Relaxed structures from a DFT study of Cu on Si's site in SiC (P63mc)

They can include metastable forms and reference structures, such as a clean host or a free molecule. Learned potentials proposed many of the starting structures, and made any amorphous part.

A periodic cell (C200CuSi199, charge -1, net moment 2 μB), relaxed in DD-r2SCAN (15.1% exact exchange):
400
Lattice="15.3472 0 0 -7.6736 13.291 0 0 0 20.0951" pbc="T T T"
Si 0 -0.001 -0.001
Si 6.138 0 0
Si 9.208 0 0
Si 7.673 2.659 0
Si -3.07 5.317 -0.001
Si 3.07 5.317 -0.001
Si 6.139 5.317 0
Si 9.208 5.317 0
Si -4.605 7.975 0
Si 4.604 7.975 0
Si 7.673 7.975 0
Si -6.139 10.633 0
Si -3.07 10.633 0
Si 0 10.633 0
Si 3.07 10.633 0
Si 6.139 10.633 0
C 0 -0.001 1.879
C 6.139 0 1.882
C 9.208 0 1.882
C 1.536 2.658 1.877
C 4.607 2.66 1.877
C 7.673 2.659 1.883
C 10.74 2.66 1.877
C 13.811 2.658 1.877
C -3.071 5.317 1.879
C 0 5.318 1.877
C 3.07 5.317 1.879
C 6.139 5.317 1.883
C 9.208 5.317 1.883
C -4.605 7.975 1.883
C -1.537 7.977 1.877
C 1.537 7.977 1.877
C 4.604 7.975 1.883
C 7.673 7.975 1.884
C -6.139 10.633 1.883
C -3.07 10.633 1.883
C 0 10.633 1.882
C 3.069 10.633 1.883
C 6.139 10.633 1.883
C -4.604 13.288 1.877
C 4.604 13.288 1.877
Si 0 1.772 2.509
Si 3.073 1.77 2.505
Si 6.138 1.773 2.512
Si 9.208 1.773 2.512
Si 12.274 1.77 2.505
Si -1.535 4.431 2.509
Si 1.535 4.431 2.509
Si 4.603 4.43 2.512
Si 7.673 4.431 2.513
Si 10.744 4.43 2.512
Si -3.069 7.088 2.512
Si 0 7.093 2.505
Si 3.068 7.088 2.512
Si 6.138 7.089 2.514
Si 9.208 7.089 2.514
Si -4.604 9.747 2.513
Si -1.535 9.746 2.512
Si 1.535 9.746 2.512
Si 4.604 9.747 2.513
Si 7.673 9.747 2.514
Si -6.139 12.406 2.512
Si -3.07 12.405 2.512
Si 0 12.405 2.513
Si 3.07 12.405 2.512
Si 6.139 12.406 2.512
C 0 1.771 4.39
C 3.078 1.768 4.381
C 6.14 1.773 4.401
C 9.207 1.773 4.401
C 12.269 1.768 4.381
C -1.536 4.431 4.39
C 1.536 4.431 4.39
C 4.603 4.43 4.401
C 7.673 4.431 4.402
C 10.743 4.43 4.401
C -3.069 7.088 4.401
C 0 7.098 4.381
C 3.069 7.088 4.401
C 6.138 7.089 4.403
C 9.208 7.089 4.403
C -4.605 9.747 4.402
C -1.536 9.748 4.401
C 1.535 9.748 4.401
C 4.604 9.747 4.402
C 7.673 9.747 4.403
C -6.139 12.406 4.401
C -3.069 12.404 4.401
C 0 12.405 4.402
C 3.069 12.404 4.401
C 6.139 12.406 4.401
Si 0 0.007 5.025
Si 3.069 0.005 5.022
Si 6.138 0.001 5.023
Si 9.209 0.001 5.023
Si 12.278 0.005 5.022
Si -1.535 2.658 5.015
Si 1.535 2.658 5.015
Si 4.6 2.656 5.022
Si 7.673 2.658 5.024
Si 10.747 2.656 5.022
Si -3.064 5.313 5.025
Si 0 5.317 5.015
Si 3.064 5.313 5.025
Si 6.137 5.315 5.025
Si 9.21 5.315 5.025
Si -4.603 7.974 5.025
Si -1.531 7.973 5.022
Si 1.531 7.973 5.022
Si 4.602 7.974 5.025
Si 7.673 7.975 5.024
Si -6.139 10.635 5.025
Si -3.069 10.633 5.024
Si 0 10.632 5.023
Si 3.069 10.633 5.024
Si 6.138 10.635 5.025
C 1.619 2.61 6.845
C 13.728 2.61 6.845
C 0 5.414 6.845
C 0 -0.001 6.908
C 6.139 0 6.907
C 9.208 0 6.907
C 4.612 2.659 6.907
C 7.673 2.658 6.907
C 10.735 2.659 6.907
C -3.071 5.317 6.908
C 3.07 5.317 6.908
C 6.139 5.318 6.908
C 9.208 5.318 6.908
C -4.605 7.975 6.908
C -1.539 7.981 6.907
C 1.538 7.981 6.907
C 4.605 7.975 6.908
C 7.673 7.975 6.908
C -6.14 10.632 6.908
C -3.07 10.633 6.907
C 0 10.633 6.907
C 3.069 10.633 6.907
C 6.139 10.632 6.908
C -4.601 13.285 6.907
C 4.6 13.285 6.907
Si 1.529 0.897 7.537
Si 4.601 0.888 7.535
Si 7.673 0.886 7.535
Si 10.745 0.888 7.535
Si 13.818 0.897 7.537
Si 3.057 3.544 7.537
Si 6.138 3.545 7.536
Si 9.208 3.545 7.536
Si 12.29 3.544 7.537
Si -1.528 6.193 7.537
Si 1.528 6.193 7.537
Si 4.6 6.201 7.536
Si 7.673 6.202 7.536
Si 10.746 6.201 7.536
Si -3.07 8.861 7.536
Si 0 8.858 7.535
Si 3.069 8.861 7.536
Si 6.138 8.861 7.536
Si 9.208 8.861 7.536
Si -4.605 11.519 7.536
Si -1.535 11.519 7.535
Si 1.534 11.519 7.535
Si 4.604 11.519 7.536
Si 7.673 11.523 7.536
Cu 0 3.544 7.589
C 1.534 0.89 9.429
C 4.604 0.886 9.426
C 7.673 0.886 9.426
C 10.743 0.886 9.426
C 13.812 0.89 9.43
C 3.066 3.543 9.429
C 6.138 3.544 9.427
C 9.208 3.544 9.427
C 12.281 3.543 9.43
C -1.532 6.201 9.429
C 1.531 6.201 9.429
C 4.603 6.202 9.427
C 7.673 6.202 9.427
C 10.744 6.202 9.427
C -3.069 8.861 9.427
C 0 8.861 9.426
C 3.069 8.861 9.427
C 6.138 8.861 9.427
C 9.208 8.861 9.427
C -4.604 11.52 9.427
C -1.535 11.519 9.426
C 1.534 11.519 9.426
C 4.604 11.52 9.427
C 7.673 11.52 9.427
C 0 3.544 9.58
Si 0 0.009 10.045
Si 3.064 0.006 10.046
Si 6.137 0.001 10.045
Si 9.21 0.001 10.045
Si 12.283 0.006 10.046
Si 4.597 2.66 10.046
Si 7.673 2.659 10.046
Si 10.75 2.66 10.046
Si -3.062 5.312 10.045
Si 3.062 5.312 10.045
Si 6.137 5.316 10.046
Si 9.21 5.316 10.046
Si -4.603 7.973 10.046
Si -1.533 7.968 10.046
Si 1.532 7.968 10.046
Si 4.603 7.973 10.046
Si 7.673 7.975 10.046
Si -6.14 10.635 10.046
Si -3.07 10.633 10.046
Si 0 10.631 10.045
Si 3.07 10.633 10.046
Si 6.139 10.635 10.046
Si -1.515 2.67 10.064
Si 1.514 2.67 10.064
Si 0 5.293 10.064
C 0 0.001 11.934
C 3.071 0 11.934
C 6.139 0 11.931
C 9.208 0 11.931
C 12.276 -0.001 11.934
C 4.605 2.657 11.934
C 7.673 2.658 11.932
C 10.741 2.657 11.934
C -3.069 5.316 11.934
C 3.068 5.316 11.934
C 6.138 5.316 11.932
C 9.208 5.316 11.932
C -4.604 7.975 11.932
C -1.535 7.977 11.934
C 1.534 7.977 11.934
C 4.604 7.975 11.932
C 7.673 7.975 11.931
C -6.139 10.633 11.932
C -3.069 10.633 11.932
C 0 10.633 11.931
C 3.069 10.633 11.932
C 6.139 10.633 11.932
C 1.549 2.65 11.959
C 13.797 2.65 11.959
C 0 5.334 11.959
Si 0 1.776 12.565
Si 3.072 1.771 12.57
Si 6.138 1.773 12.558
Si 9.208 1.773 12.558
Si 12.275 1.771 12.57
Si -1.532 4.429 12.565
Si 1.531 4.429 12.565
Si 4.601 4.43 12.559
Si 7.673 4.43 12.558
Si 10.745 4.43 12.559
Si -3.068 7.087 12.559
Si 0 7.092 12.57
Si 3.067 7.087 12.559
Si 6.138 7.088 12.558
Si 9.209 7.088 12.558
Si -4.604 9.747 12.558
Si -1.535 9.746 12.558
Si 1.535 9.746 12.558
Si 4.604 9.747 12.558
Si 7.673 9.748 12.558
Si -6.14 12.408 12.559
Si -3.071 12.405 12.558
Si 0 12.405 12.558
Si 3.07 12.405 12.558
Si 6.139 12.408 12.559
C 7.673 4.43 14.45
C 6.139 7.089 14.45
C 9.208 7.089 14.45
C -4.604 9.747 14.45
C 4.604 9.747 14.45
C 7.673 9.747 14.45
C 0 12.405 14.45
C 0 1.771 14.458
C 3.075 1.769 14.46
C 6.14 1.772 14.45
C 9.207 1.772 14.45
C 12.272 1.769 14.46
C -1.536 4.431 14.458
C 1.535 4.431 14.458
C 4.604 4.43 14.451
C 10.742 4.43 14.451
C -3.069 7.089 14.451
C 0 7.095 14.46
C 3.069 7.089 14.451
C -1.535 9.748 14.45
C 1.535 9.748 14.45
C -6.139 12.405 14.451
C -3.069 12.404 14.45
C 3.068 12.404 14.45
C 6.138 12.405 14.451
Si 0 0.001 15.071
Si 3.071 -0.001 15.073
Si 6.139 0 15.07
Si 9.208 0 15.07
Si 12.276 -0.001 15.073
Si 1.536 2.658 15.072
Si 4.605 2.658 15.073
Si 7.673 2.658 15.07
Si 10.741 2.658 15.073
Si 13.811 2.658 15.072
Si -3.069 5.316 15.071
Si 0 5.318 15.072
Si 3.069 5.316 15.071
Si 6.138 5.316 15.069
Si 9.208 5.316 15.069
Si -4.604 7.975 15.069
Si -1.535 7.977 15.073
Si 1.535 7.977 15.073
Si 4.603 7.975 15.069
Si 7.673 7.975 15.069
Si -6.139 10.634 15.069
Si -3.069 10.633 15.07
Si 0 10.633 15.07
Si 3.069 10.633 15.07
Si 6.138 10.634 15.069
C 0 -0.001 16.956
C 6.139 0 16.955
C 9.208 0 16.955
C -1.536 2.658 16.957
C 1.535 2.658 16.957
C 4.606 2.659 16.957
C 7.673 2.659 16.954
C 10.741 2.659 16.957
C -3.071 5.317 16.956
C 0 5.318 16.957
C 3.07 5.317 16.956
C 6.139 5.317 16.954
C 9.208 5.317 16.954
C -4.605 7.975 16.954
C -1.536 7.976 16.957
C 1.536 7.976 16.957
C 4.605 7.975 16.954
C 7.673 7.975 16.954
C -6.139 10.632 16.954
C -3.07 10.633 16.954
C 0 10.633 16.955
C 3.069 10.633 16.954
C 6.139 10.632 16.954
C -4.604 13.29 16.957
C 4.603 13.29 16.957
Si 1.534 0.886 17.583
Si 4.604 0.886 17.583
Si 7.673 0.886 17.583
Si 10.743 0.886 17.583
Si 13.812 0.886 17.583
Si 0 3.544 17.583
Si 3.069 3.545 17.583
Si 6.139 3.545 17.583
Si 9.207 3.545 17.583
Si 12.277 3.545 17.583
Si -1.535 6.203 17.583
Si 1.535 6.203 17.583
Si 4.604 6.203 17.583
Si 7.673 6.203 17.583
Si 10.742 6.203 17.583
Si -3.071 8.861 17.583
Si 0 8.861 17.583
Si 3.07 8.861 17.583
Si 6.139 8.861 17.583
Si 9.208 8.861 17.583
Si -4.605 11.518 17.583
Si -1.535 11.519 17.583
Si 1.535 11.519 17.583
Si 4.604 11.518 17.583
Si 7.673 11.519 17.583
C 1.534 0.885 19.472
C 4.604 0.886 19.472
C 7.673 0.887 19.473
C 10.742 0.886 19.472
C 13.812 0.885 19.472
C 0 3.544 19.471
C 3.07 3.545 19.472
C 6.14 3.546 19.472
C 9.207 3.546 19.472
C 12.277 3.545 19.472
C -1.536 6.203 19.472
C 1.535 6.203 19.472
C 4.605 6.203 19.473
C 7.673 6.203 19.473
C 10.742 6.203 19.473
C -3.071 8.861 19.472
C 0 8.861 19.472
C 3.071 8.861 19.472
C 6.139 8.861 19.473
C 9.208 8.861 19.473
C -4.605 11.517 19.472
C -1.535 11.519 19.473
C 1.535 11.519 19.473
C 4.604 11.517 19.472
C 7.673 11.518 19.473
Si 3.069 -0.001 20.093
Si 12.278 -0.001 20.093
Si -1.535 2.658 20.093
Si 1.534 2.658 20.093
Si 4.605 2.659 20.093
Si 10.742 2.659 20.093
Si 0 5.317 20.093
Si -1.536 7.975 20.093
Si 1.536 7.975 20.093

A periodic cell (C200CuSi199, charge -2, net moment 1 μB), relaxed in DD-r2SCAN (15.1% exact exchange):
400
Lattice="15.3472 0 0 -7.6736 13.291 0 0 0 20.0951" pbc="T T T"
Si 0 0.001 0.002
Si 3.069 -0.001 0.001
Si 6.139 -0.001 0.001
Si 9.209 -0.001 0.001
Si 12.278 0.001 0.002
Si -1.535 2.66 0.004
Si 1.534 2.657 0
Si 4.604 2.658 0.001
Si 7.674 2.658 0.001
Si 10.743 2.657 0
Si -3.069 5.316 0.004
Si -0.001 5.316 0.004
Si 3.07 5.318 -0.001
Si 6.139 5.317 0.001
Si 9.207 5.318 -0.001
Si -4.604 7.974 0.002
Si -1.535 7.973 0.003
Si 1.535 7.974 0.002
Si 4.604 7.975 0.002
Si 7.673 7.975 0.002
Si -6.139 10.633 0.002
Si -3.071 10.632 0
Si 0.001 10.632 0
Si 3.07 10.633 0.002
Si 6.139 10.633 0.002
C 0 0.001 1.884
C 3.069 -0.001 1.882
C 6.139 -0.001 1.882
C 9.208 -0.001 1.882
C 12.278 0.001 1.884
C -1.535 2.66 1.883
C 1.535 2.655 1.876
C 4.604 2.658 1.881
C 7.673 2.658 1.881
C 10.742 2.655 1.876
C 0.001 5.315 1.88
C 3.073 5.318 1.876
C 6.139 5.317 1.881
C 9.204 5.318 1.876
C 12.276 5.315 1.88
C -4.605 7.975 1.881
C -1.535 7.974 1.88
C 1.536 7.975 1.881
C 4.604 7.975 1.883
C 7.673 7.975 1.883
C -6.14 10.633 1.883
C -3.072 10.634 1.878
C 0.002 10.634 1.878
C 3.07 10.633 1.883
C 6.139 10.634 1.884
Si -0.001 1.776 2.517
Si 3.068 1.772 2.514
Si 6.139 1.771 2.514
Si 9.209 1.772 2.514
Si 12.278 1.776 2.517
Si -1.535 4.434 2.526
Si 1.539 4.428 2.511
Si 4.603 4.431 2.514
Si 7.674 4.431 2.514
Si 10.738 4.428 2.511
Si -3.07 7.087 2.521
Si 0 7.087 2.52
Si 3.068 7.087 2.516
Si 6.139 7.088 2.515
Si 9.209 7.087 2.516
Si -4.603 9.745 2.516
Si -1.535 9.748 2.511
Si 1.534 9.745 2.516
Si 4.604 9.747 2.515
Si 7.674 9.747 2.515
Si -6.139 12.406 2.515
Si -3.07 12.403 2.514
Si 0 12.403 2.514
Si 3.07 12.406 2.515
Si 6.139 12.407 2.516
C 0 1.775 4.403
C 3.071 1.77 4.4
C 6.139 1.77 4.4
C 9.206 1.769 4.4
C 12.277 1.775 4.403
C -1.535 4.436 4.403
C 1.547 4.425 4.377
C 4.607 4.429 4.399
C 7.67 4.429 4.399
C 10.73 4.424 4.377
C -3.073 7.089 4.395
C 0.003 7.089 4.395
C 3.071 7.088 4.402
C 6.139 7.089 4.403
C 9.207 7.088 4.402
C -4.605 9.747 4.402
C 1.535 9.747 4.402
C 4.604 9.747 4.403
C 7.673 9.747 4.403
C -1.535 9.754 4.382
C -6.14 12.406 4.403
C -3.07 12.404 4.401
C 0.001 12.404 4.401
C 3.07 12.406 4.403
C 6.139 12.407 4.403
Si 0 0.007 5.027
Si 3.071 0 5.025
Si 9.207 0 5.025
Si 12.277 0.007 5.027
Si -1.535 2.675 5.033
Si 1.536 2.666 5.026
Si 4.604 2.658 5.024
Si 7.673 2.658 5.024
Si 10.741 2.666 5.026
Si 3.067 5.312 5.028
Si 6.139 5.315 5.026
Si 9.211 5.312 5.028
Si -4.598 7.969 5.031
Si -1.535 7.97 5.035
Si 1.528 7.969 5.031
Si 4.602 7.973 5.027
Si 7.676 7.973 5.027
Si -6.137 10.632 5.026
Si -3.065 10.628 5.026
Si -0.005 10.628 5.026
Si 3.067 10.632 5.026
Si 6.139 10.635 5.026
Si -1.535 13.288 5.024
Si 0.008 5.318 5.052
Si 12.269 5.318 5.053
C -0.002 0.004 6.909
C 12.279 0.004 6.909
C 1.544 2.646 6.908
C 10.733 2.645 6.908
C -1.535 2.671 6.91
C 4.607 2.655 6.907
C 7.67 2.655 6.907
C 0.128 5.274 6.857
C 3.1 5.32 6.909
C 6.139 5.318 6.909
C 9.177 5.32 6.909
C 12.149 5.273 6.857
C 1.542 7.974 6.908
C 4.607 7.977 6.909
C 7.67 7.977 6.909
C 10.736 7.974 6.908
C -1.534 8.071 6.855
C -3.077 10.638 6.908
C 0.008 10.639 6.908
C 3.072 10.635 6.909
C 6.139 10.636 6.908
C 9.205 10.635 6.909
C -4.604 13.289 6.908
C -1.535 13.288 6.907
C 1.534 13.289 6.908
Si 1.537 0.89 7.534
Si 4.604 0.884 7.533
Si 7.673 0.884 7.533
Si 10.74 0.89 7.534
Si 13.812 0.906 7.534
Si 3.069 3.55 7.531
Si 6.139 3.545 7.533
Si 9.208 3.549 7.531
Si 0.008 3.583 7.526
Si 12.268 3.583 7.526
Cu -1.535 6.191 7.535
Si 1.528 6.186 7.526
Si 4.609 6.201 7.534
Si 7.668 6.201 7.534
Si 10.749 6.185 7.526
Si -3.055 8.839 7.53
Si -0.014 8.84 7.53
Si 3.064 8.857 7.534
Si 6.139 8.863 7.535
Si 9.214 8.857 7.534
Si -4.602 11.517 7.534
Si -1.535 11.51 7.532
Si 1.532 11.517 7.534
Si 4.604 11.524 7.535
Si 7.674 11.524 7.535
C 1.536 0.887 9.427
C 4.605 0.886 9.426
C 7.673 0.886 9.426
C 10.742 0.887 9.427
C 13.812 0.891 9.427
C 3.071 3.545 9.426
C 6.139 3.544 9.426
C 9.206 3.545 9.426
C 0.003 3.551 9.427
C 12.274 3.55 9.427
C 1.539 6.201 9.428
C 4.606 6.203 9.428
C 7.671 6.203 9.428
C 10.739 6.201 9.428
C -3.067 8.857 9.427
C -0.002 8.857 9.427
C 3.07 8.862 9.427
C 6.139 8.863 9.427
C 9.208 8.862 9.427
C -4.604 11.519 9.427
C -1.535 11.517 9.426
C 1.534 11.519 9.427
C 4.604 11.521 9.427
C 7.673 11.521 9.427
C -1.535 6.201 9.579
Si -0.001 0.006 10.042
Si 3.068 0 10.043
Si 9.209 0 10.043
Si 12.279 0.006 10.042
Si -1.535 2.675 10.035
Si 1.527 2.668 10.041
Si 4.602 2.66 10.043
Si 7.676 2.66 10.043
Si 10.75 2.668 10.041
Si -3.047 5.336 10.049
Si -0.023 5.336 10.049
Si 3.061 5.32 10.043
Si 6.139 5.318 10.045
Si 9.216 5.32 10.043
Si -4.596 7.967 10.037
Si 1.526 7.967 10.038
Si 4.602 7.975 10.043
Si 7.676 7.975 10.043
Si -6.138 10.632 10.043
Si -3.068 10.621 10.041
Si -0.002 10.621 10.041
Si 3.068 10.632 10.043
Si 6.139 10.635 10.044
Si -1.535 13.287 10.043
Si -1.535 7.941 10.051
C 0 0.002 11.931
C 3.07 0 11.931
C 6.139 0 11.931
C 9.208 0 11.931
C 12.278 0.002 11.931
C -1.535 2.661 11.931
C 1.537 2.658 11.933
C 4.605 2.658 11.931
C 7.673 2.658 11.931
C 10.74 2.658 11.933
C 3.072 5.315 11.935
C 6.139 5.316 11.933
C 9.205 5.315 11.935
C -4.604 7.974 11.932
C 1.534 7.974 11.932
C 4.604 7.975 11.932
C 7.673 7.975 11.932
C -6.139 10.633 11.932
C -3.069 10.634 11.933
C 0 10.634 11.933
C 3.069 10.633 11.932
C 6.139 10.634 11.931
C 0.016 5.308 11.957
C 12.261 5.308 11.957
C -1.535 7.992 11.957
Si -0.001 1.778 12.555
Si 3.068 1.773 12.556
Si 6.139 1.772 12.556
Si 9.21 1.773 12.556
Si 12.279 1.778 12.555
Si -1.535 4.438 12.557
Si 1.536 4.43 12.566
Si 4.603 4.431 12.557
Si 7.674 4.431 12.557
Si 10.742 4.43 12.566
Si -3.065 7.086 12.559
Si -0.005 7.086 12.559
Si 3.066 7.088 12.556
Si 6.139 7.089 12.556
Si 9.211 7.087 12.556
Si -4.602 9.744 12.555
Si -1.535 9.747 12.566
Si 1.532 9.744 12.555
Si 4.603 9.747 12.556
Si 7.674 9.747 12.556
Si -6.139 12.406 12.556
Si -3.07 12.403 12.556
Si 0 12.403 12.556
Si 3.07 12.406 12.556
Si 6.139 12.408 12.556
C 6.139 1.772 14.449
C 6.139 7.089 14.45
C 4.604 9.747 14.449
C 7.673 9.747 14.449
C -6.139 12.405 14.449
C -3.07 12.406 14.45
C 0 12.406 14.45
C 3.069 12.405 14.449
C 6.139 12.406 14.449
C 0 1.773 14.45
C 3.07 1.771 14.45
C 9.207 1.771 14.45
C 12.277 1.773 14.45
C -1.535 4.43 14.456
C 1.541 4.427 14.46
C 4.605 4.43 14.451
C 7.672 4.43 14.451
C 10.737 4.427 14.46
C -3.071 7.09 14.456
C 0.001 7.09 14.456
C 3.07 7.088 14.451
C 9.208 7.088 14.451
C -4.604 9.747 14.451
C 1.534 9.747 14.451
C -1.535 9.753 14.46
Si 0 0.002 15.068
Si 3.07 0 15.068
Si 6.139 0 15.068
Si 9.208 0 15.068
Si 12.277 0.002 15.068
Si -1.535 2.66 15.069
Si 1.536 2.658 15.072
Si 4.604 2.658 15.069
Si 7.673 2.658 15.069
Si 10.742 2.658 15.072
Si 0.001 5.316 15.07
Si 3.07 5.316 15.072
Si 6.139 5.316 15.069
Si 9.207 5.316 15.072
Si 12.276 5.316 15.07
Si -4.603 7.974 15.07
Si -1.535 7.976 15.07
Si 1.533 7.974 15.07
Si 4.603 7.974 15.068
Si 7.674 7.974 15.068
Si -6.138 10.633 15.068
Si -3.07 10.634 15.071
Si 0 10.634 15.071
Si 3.068 10.633 15.068
Si 6.139 10.633 15.068
C -0.001 0 16.954
C 3.069 0 16.954
C 6.139 0 16.954
C 9.208 0 16.954
C 12.278 0 16.954
C -1.535 2.657 16.955
C 1.535 2.657 16.957
C 4.604 2.658 16.954
C 7.673 2.658 16.954
C 10.743 2.657 16.957
C -3.07 5.316 16.956
C 0 5.316 16.956
C 3.071 5.317 16.957
C 6.139 5.317 16.954
C 9.206 5.317 16.957
C -4.606 7.975 16.956
C -1.535 7.975 16.956
C 1.536 7.975 16.956
C 4.604 7.975 16.954
C 7.673 7.976 16.954
C -6.14 10.633 16.954
C -3.071 10.634 16.957
C 0.001 10.634 16.957
C 3.07 10.633 16.954
C 6.139 10.633 16.954
Si 1.534 0.885 17.584
Si 4.604 0.886 17.583
Si 7.674 0.886 17.583
Si 10.743 0.885 17.584
Si 13.812 0.887 17.584
Si -0.001 3.545 17.584
Si 3.069 3.544 17.584
Si 6.139 3.545 17.583
Si 9.208 3.544 17.584
Si 12.278 3.545 17.584
Si -1.535 6.202 17.584
Si 1.534 6.203 17.584
Si 4.605 6.203 17.584
Si 7.673 6.203 17.584
Si 10.743 6.203 17.584
Si -3.07 8.86 17.584
Si 0 8.86 17.584
Si 3.069 8.861 17.584
Si 6.139 8.861 17.583
Si 9.208 8.861 17.584
Si -4.605 11.519 17.584
Si -1.535 11.519 17.584
Si 1.535 11.519 17.584
Si 4.604 11.519 17.583
Si 7.673 11.519 17.583
C 1.534 0.884 19.472
C 4.604 0.886 19.472
C 7.673 0.886 19.472
C 10.743 0.884 19.472
C 13.812 0.886 19.474
C 0 3.544 19.472
C 3.07 3.544 19.472
C 6.139 3.545 19.472
C 9.208 3.544 19.472
C 12.277 3.544 19.472
C -1.535 6.202 19.472
C 1.535 6.203 19.472
C 4.605 6.204 19.471
C 7.672 6.204 19.471
C 10.742 6.203 19.472
C -3.07 8.861 19.472
C 0 8.861 19.472
C 3.07 8.861 19.473
C 6.139 8.862 19.473
C 9.207 8.861 19.473
C -4.606 11.519 19.472
C -1.535 11.519 19.472
C 1.536 11.519 19.472
C 4.604 11.519 19.473
C 7.673 11.519 19.473
